Relaxed structures: CdGa4O7

In CdGa4O7, one Ga atom in 8 (site 2 of 2) was replaced by Si, Ni or Hg. All runs used one cell of 24 atoms, in which the atoms and the lattice relaxed.

CdGa4O7 (C2/c), relaxed in r2SCAN+rVV10:
{"group": "C2/c", "cell": {"a": 12.864, "b": 9.075, "c": 5.574, "beta": 104.49}, "sites": [["Cd", "4e", 0, 0.216, 0.75], ["Ga", "8f", 0.1227, 0.436, 0.2361], ["Ga", "8f", 0.1544, 0.0842, 0.3198], ["O", "4e", 0, 0.4649, 0.75], ["O", "8f", 0.1114, 0.2473, 0.1314], ["O", "8f", 0.1121, 0.0728, 0.6089], ["O", "8f", 0.1959, 0.4386, 0.5718]]}

Si substituting for Ga (site 2 of 2) in CdGa4O7 (C2/c), 1 in 8, relaxed in r2SCAN:
24
Lattice="1.5035 0.0217 -5.3277 -6.5913 -4.656 0.0426 -6.4729 4.4867 0.0381" pbc="T T T"
O -2.615 0.428 -4.921
O -10.198 -0.609 -4.632
O -3.711 -2.508 -4.432
O -5.39 0.17 -4.305
Ga -0.828 0.775 -4.347
Ga -3.771 -0.707 -4.017
Cd -5.335 2.605 -3.95
Ga -6.983 -0.635 -3.694
Si -9.932 0.599 -3.538
O -7.173 -2.395 -3.288
O -0.558 -0.647 -3.204
O -8.386 0.454 -2.947
O -3.355 -0.589 -2.228
O -10.916 0.469 -2.227
O -4.529 2.278 -1.891
Ga -1.552 -0.768 -1.678
O -6.196 -0.365 -1.69
Ga -4.572 0.535 -1.382
Cd -6.238 -2.732 -1.284
Ga -7.727 0.469 -1.003
Ga -10.719 -0.875 -0.899
O -7.72 2.238 -0.63
O -1.303 0.659 -0.534
O -9.019 -0.62 -0.242

Si substituting for Ga (site 2 of 2) in CdGa4O7 (C2/c), 1 in 8, relaxed in PBEsol:
24
Lattice="1.509 0.0216 -5.3263 -6.5959 -4.6599 0.0479 -6.4747 4.4867 0.0443" pbc="T T T"
O -2.615 0.448 -4.915
O -10.211 -0.625 -4.614
O -3.721 -2.513 -4.452
Ga -0.815 0.776 -4.351
O -5.393 0.18 -4.301
Ga -3.767 -0.707 -4.02
Cd -5.331 2.604 -3.944
Ga -6.986 -0.64 -3.671
Si -9.943 0.597 -3.524
O -7.163 -2.408 -3.263
O -0.555 -0.664 -3.22
O -8.391 0.459 -2.925
O -3.358 -0.612 -2.223
O -10.935 0.482 -2.206
O -4.529 2.281 -1.906
Ga -1.542 -0.769 -1.683
O -6.198 -0.382 -1.684
Ga -4.57 0.535 -1.386
Cd -6.237 -2.735 -1.275
Ga -7.726 0.465 -0.976
Ga -10.729 -0.879 -0.887
O -7.702 2.244 -0.612
O -1.298 0.673 -0.548
O -9.025 -0.633 -0.223

Si substituting for Ga (site 2 of 2) in CdGa4O7 (C2/c), 1 in 8, relaxed in r2SCAN+rVV10:
24
Lattice="1.4864 0.0264 -5.3162 -6.5588 -4.6511 0.0346 -6.4279 4.4635 0.0259" pbc="T T T"
O -2.609 0.443 -4.91
O -10.152 -0.625 -4.631
O -3.705 -2.503 -4.438
O -5.365 0.167 -4.309
Ga -0.822 0.776 -4.343
Ga -3.749 -0.707 -4.013
Cd -5.293 2.577 -3.958
Ga -6.95 -0.644 -3.699
Si -9.886 0.588 -3.544
O -7.15 -2.397 -3.282
O -0.556 -0.654 -3.212
O -8.34 0.453 -2.954
O -3.34 -0.608 -2.224
O -10.866 0.464 -2.231
O -4.499 2.264 -1.902
Ga -1.536 -0.767 -1.681
O -6.159 -0.377 -1.7
Ga -4.544 0.528 -1.383
Cd -6.202 -2.719 -1.286
Ga -7.687 0.456 -1.015
Ga -10.665 -0.889 -0.913
O -7.671 2.221 -0.639
O -1.29 0.664 -0.544
O -8.966 -0.645 -0.258

Ni substituting for Ga (site 2 of 2) in CdGa4O7 (C2/c), 1 in 8, spin-polarized, relaxed in r2SCAN:
24
Lattice="1.4305 0.0008 -5.4062 -6.4614 -4.5363 -0.0277 -6.47 4.5488 -0.0313" pbc="T T T"
O -2.597 0.541 -5.045
O -10.2 -0.647 -4.874
O -3.824 -2.298 -4.716
Ga -0.823 0.762 -4.446
Ga -3.794 -0.572 -4.158
O -5.394 0.329 -4.052
Cd -5.393 2.603 -4.08
Ga -7 -0.572 -4.024
Ni -9.948 0.786 -3.729
O -7.003 -2.288 -3.46
O -0.577 -0.655 -3.293
O -8.176 0.55 -3.128
O -3.317 -0.542 -2.344
O -10.911 0.68 -2.162
O -4.504 2.304 -2.006
Ga -1.548 -0.768 -1.744
Ga -4.503 0.584 -1.455
Cd -6.117 -2.586 -1.395
O -6.107 -0.314 -1.347
Ga -7.711 0.591 -1.32
Ga -10.66 -0.748 -1.024
O -7.714 2.305 -0.751
O -1.301 0.656 -0.6
O -8.888 -0.542 -0.431

Ni substituting for Ga (site 2 of 2) in CdGa4O7 (C2/c), 1 in 8, spin-polarized, relaxed in PBEsol:
24
Lattice="1.4683 0.0001 -5.3765 -6.4848 -4.5407 0.0109 -6.4977 4.5592 0.0073" pbc="T T T"
O -2.568 0.56 -5.062
O -10.194 -0.648 -4.759
O -3.838 -2.32 -4.678
Ga -0.81 0.763 -4.43
Ga -3.808 -0.549 -4.223
Cd -5.39 2.646 -4.029
Ga -7.006 -0.574 -3.938
O -5.395 0.343 -3.81
Ni -9.962 0.807 -3.634
O -7.007 -2.294 -3.378
O -0.544 -0.65 -3.27
O -8.18 0.561 -3.054
O -3.309 -0.556 -2.377
O -10.918 0.707 -2.063
O -4.522 2.327 -1.993
Ga -1.557 -0.773 -1.743
Ga -4.535 0.569 -1.535
Cd -6.132 -2.622 -1.357
Ga -7.737 0.595 -1.252
O -6.124 -0.323 -1.12
Ga -10.698 -0.749 -0.945
O -7.74 2.313 -0.685
O -1.289 0.648 -0.594
O -8.906 -0.555 -0.371

Ni substituting for Ga (site 2 of 2) in CdGa4O7 (C2/c), 1 in 8, spin-polarized, relaxed in r2SCAN+rVV10:
24
Lattice="1.4219 0.0013 -5.3922 -6.4306 -4.5267 -0.0293 -6.4376 4.5369 -0.0333" pbc="T T T"
O -2.588 0.554 -5.03
O -10.153 -0.651 -4.862
O -3.805 -2.293 -4.714
Ga -0.817 0.763 -4.433
Ga -3.773 -0.572 -4.15
Cd -5.366 2.59 -4.071
Ga -6.971 -0.571 -4.015
O -5.369 0.328 -4.044
Ni -9.903 0.784 -3.725
O -6.978 -2.282 -3.444
O -0.573 -0.656 -3.287
O -8.133 0.567 -3.126
O -3.305 -0.557 -2.336
O -10.859 0.681 -2.158
O -4.477 2.297 -2.011
Ga -1.538 -0.769 -1.737
Ga -4.478 0.581 -1.454
Cd -6.088 -2.574 -1.393
O -6.077 -0.315 -1.346
Ga -7.677 0.589 -1.318
Ga -10.611 -0.75 -1.026
O -7.682 2.297 -0.741
O -1.293 0.658 -0.601
O -8.841 -0.559 -0.436

Hg substituting for Ga (site 2 of 2) in CdGa4O7 (C2/c), 1 in 8, spin-polarized, relaxed in r2SCAN:
24
Lattice="1.4985 0.1012 -5.4386 -6.5281 -4.5872 0.1177 -6.5326 4.5957 -0.0518" pbc="T T T"
O -2.529 0.744 -5.158
O -3.524 -2.095 -4.983
O -10.203 -0.806 -4.688
Ga -0.796 0.832 -4.494
Ga -3.771 -0.386 -4.364
Cd -5.481 2.685 -4.042
Ga -7.015 -0.492 -3.938
O -5.366 0.386 -3.804
Hg -10.415 1.194 -3.548
O -6.867 -2.244 -3.43
O -0.575 -0.571 -3.308
O -8.122 0.592 -3.017
O -3.299 -0.551 -2.458
O -4.488 2.322 -2.029
Ga -1.558 -0.797 -1.764
O -11.225 0.577 -1.822
Ga -4.542 0.558 -1.604
Cd -6.337 -2.568 -1.288
Ga -7.771 0.616 -1.248
O -6.128 -0.25 -1.046
Ga -10.723 -0.847 -0.815
O -7.793 2.355 -0.716
O -1.289 0.61 -0.588
O -8.925 -0.548 -0.321

Hg substituting for Ga (site 2 of 2) in CdGa4O7 (C2/c), 1 in 8, spin-polarized, relaxed in PBEsol:
24
Lattice="1.5051 0.0981 -5.4356 -6.5288 -4.5947 0.1225 -6.5169 4.5804 -0.0372" pbc="T T T"
O -2.517 0.734 -5.175
O -3.522 -2.126 -4.986
O -10.182 -0.806 -4.638
Ga -0.786 0.822 -4.497
Ga -3.771 -0.399 -4.391
Cd -5.425 2.683 -4.051
Ga -7.013 -0.507 -3.913
O -5.354 0.376 -3.756
Hg -10.395 1.154 -3.528
O -6.849 -2.265 -3.408
O -0.539 -0.577 -3.305
O -8.112 0.6 -2.995
O -3.287 -0.575 -2.477
O -4.485 2.325 -2.034
Ga -1.548 -0.805 -1.773
O -11.186 0.585 -1.781
Ga -4.546 0.545 -1.64
Cd -6.342 -2.584 -1.279
Ga -7.777 0.6 -1.218
O -6.124 -0.272 -1.007
Ga -10.741 -0.875 -0.771
O -7.785 2.341 -0.684
O -1.284 0.611 -0.598
O -8.918 -0.581 -0.3

Hg substituting for Ga (site 2 of 2) in CdGa4O7 (C2/c), 1 in 8, spin-polarized, relaxed in r2SCAN+rVV10:
24
Lattice="1.4882 0.1087 -5.4228 -6.4993 -4.5834 0.1193 -6.4848 4.5649 -0.0579" pbc="T T T"
O -2.524 0.759 -5.144
O -3.474 -2.098 -4.979
O -10.139 -0.815 -4.666
Ga -0.793 0.835 -4.481
Ga -3.747 -0.394 -4.358
Cd -5.431 2.665 -4.034
Ga -6.984 -0.497 -3.929
O -5.335 0.374 -3.783
Hg -10.363 1.18 -3.546
O -6.824 -2.243 -3.418
O -0.574 -0.57 -3.304
O -8.079 0.603 -3.013
O -3.286 -0.581 -2.451
O -4.446 2.302 -2.036
Ga -1.547 -0.801 -1.761
O -11.172 0.551 -1.828
Ga -4.52 0.542 -1.61
Cd -6.316 -2.562 -1.276
Ga -7.735 0.601 -1.244
O -6.097 -0.267 -1.036
Ga -10.67 -0.867 -0.815
O -7.742 2.333 -0.707
O -1.28 0.608 -0.59
O -8.872 -0.576 -0.327
